Relaxed structures: Tl2Pd3Se4

Films of Tl2Pd3Se4 were cut with (001) or (110) faces. Each has the bulk's composition, and bare surfaces. Indices refer to the conventional cell of the ordered crystal (Fmmm). The in-plane lattice was held at the bulk's, and all atoms relaxed.

Tl2Pd3Se4 (Fmmm), relaxed in HSE06 (VASP):
{"group": "Fmmm", "cell": {"a": 6.324, "b": 11.251, "c": 12.755}, "sites": [["Pd", "4a", 0, 0, 0], ["Pd", "8e", 0.25, 0.25, 0], ["Se", "16m", 0, 0.1637, 0.127], ["Tl", "8i", 0, 0, 0.358]]}

The (001) surface of Tl2Pd3Se4 (Fmmm), 12.0 Å film, relaxed in r2SCAN (VASP):
18
Lattice="6.2561 0 0 -3.128 5.6724 0 0 0 22.2804" pbc="T T F"
Tl 0 0 6.404
Se 3.128 1.884 6.376
Se 0 3.789 6.376
Pd 3.128 0 7.987
Pd -1.564 2.836 8.026
Pd 1.564 2.836 8.026
Se 3.128 1.812 9.664
Se 0 3.86 9.664
Tl 0 0 9.831
Tl 3.128 0 12.45
Se 0 1.812 12.616
Se 3.128 3.86 12.616
Pd 0 0 14.293
Pd -1.564 2.836 14.254
Pd 1.564 2.836 14.254
Tl 3.128 0 15.876
Se 0 1.884 15.904
Se 3.128 3.789 15.904

The (001) surface of Tl2Pd3Se4 (Fmmm), 12.0 Å film, relaxed in PBEsol (GPAW):
18
Lattice="6.123 0 0 -3.0615 5.6439 0 0 0 22.2804" pbc="T T F"
Se 3.062 1.87 6.542
Se 0 3.774 6.542
Tl 0 0 6.592
Pd 3.062 0 8.151
Pd -1.531 2.822 8.201
Pd 1.531 2.822 8.201
Tl 0 0 9.792
Se 3.062 1.788 9.84
Se 0 3.856 9.84
Se 0 1.788 12.44
Se 3.062 3.856 12.44
Tl 3.062 0 12.488
Pd 0 0 14.129
Pd -1.531 2.822 14.079
Pd 1.531 2.822 14.079
Tl 3.062 0 15.689
Se 0 1.87 15.738
Se 3.062 3.774 15.738

The (001) surface of Tl2Pd3Se4 (Fmmm), 12.0 Å film, relaxed in HSE06 (VASP):
18
Lattice="6.3241 0 0 -3.162 5.6261 0 0 0 22.2804" pbc="T T F"
Tl 0 0 6.273
Se 3.162 1.883 6.334
Se 0 3.743 6.334
Pd 3.162 0 7.927
Pd -1.581 2.813 7.966
Pd 1.581 2.813 7.966
Se 3.162 1.812 9.578
Se 0 3.814 9.578
Tl 0 0 9.859
Tl 3.162 0 12.422
Se 0 1.812 12.703
Se 3.162 3.814 12.703
Pd -1.581 2.813 14.314
Pd 1.581 2.813 14.314
Pd 0 0 14.354
Se 0 1.883 15.946
Se 3.162 3.743 15.946
Tl 3.162 0 16.007

The (110) surface of Tl2Pd3Se4 (Fmmm), 10.8 Å film, relaxed in r2SCAN (VASP):
36
Lattice="6.4775 0 0 0 12.5262 0 0 0 22.8128" pbc="T T F"
Pd 2.914 0 6.708
Tl 4.974 1.934 7.035
Se 3.9 4.636 6.996
Se 3.9 7.89 6.996
Tl 4.974 10.592 7.035
Pd 2.263 6.263 7.925
Pd 5.499 6.263 7.874
Se 1.884 1.546 8.279
Se 1.884 10.98 8.279
Se 0.639 4.647 8.812
Se 0.639 7.879 8.812
Pd 0.238 0 9.257
Pd 3.415 0 9.551
Tl 3.8 4.521 10.183
Tl 3.8 8.005 10.183
Se 5.144 1.62 10.267
Se 5.144 10.906 10.267
Pd 0.532 6.263 10.669
Pd 5.071 0 12.144
Se 0.459 4.643 12.545
Se 0.459 7.883 12.545
Tl 1.803 1.742 12.63
Tl 1.803 10.784 12.63
Pd 2.187 6.263 13.262
Pd 5.365 6.263 13.555
Se 4.964 1.616 14
Se 4.964 10.911 14
Se 3.719 4.717 14.534
Se 3.719 7.809 14.534
Pd 0.104 0 14.939
Pd 3.34 0 14.887
Se 1.703 1.627 15.817
Tl 0.629 4.329 15.777
Tl 0.629 8.198 15.777
Se 1.703 10.899 15.817
Pd 2.689 6.263 16.105

The (110) surface of Tl2Pd3Se4 (Fmmm), 10.8 Å film, relaxed in PBEsol (GPAW):
36
Lattice="6.4208 0 0 0 11.9658 0 0 0 22.8128" pbc="T T F"
Se 3.666 4.306 7.002
Se 3.666 7.66 7.002
Pd 3.352 0 7.166
Tl 5.342 1.855 7.386
Tl 5.342 10.111 7.386
Pd 2.076 5.983 7.819
Pd 5.175 5.983 7.905
Se 2.131 1.56 8.63
Se 0.43 4.339 8.609
Se 0.43 7.627 8.609
Se 2.131 10.405 8.63
Pd 0.508 0 9.612
Pd 3.602 0 9.956
Tl 3.455 4.259 10.176
Tl 3.455 7.707 10.176
Pd 0.283 5.983 10.445
Se 5.353 1.663 10.556
Se 5.353 10.303 10.556
Se 0.201 4.32 12.256
Se 0.201 7.646 12.256
Pd 5.271 0 12.368
Tl 2.099 1.724 12.637
Tl 2.099 10.242 12.637
Pd 1.952 5.983 12.857
Pd 5.046 5.983 13.201
Se 5.124 1.644 14.204
Se 3.423 4.422 14.183
Se 3.423 7.543 14.183
Se 5.124 10.321 14.204
Pd 0.379 0 14.907
Pd 3.477 0 14.993
Tl 0.212 4.128 15.427
Tl 0.212 7.838 15.427
Pd 2.201 5.983 15.647
Se 1.888 1.677 15.811
Se 1.888 10.289 15.811
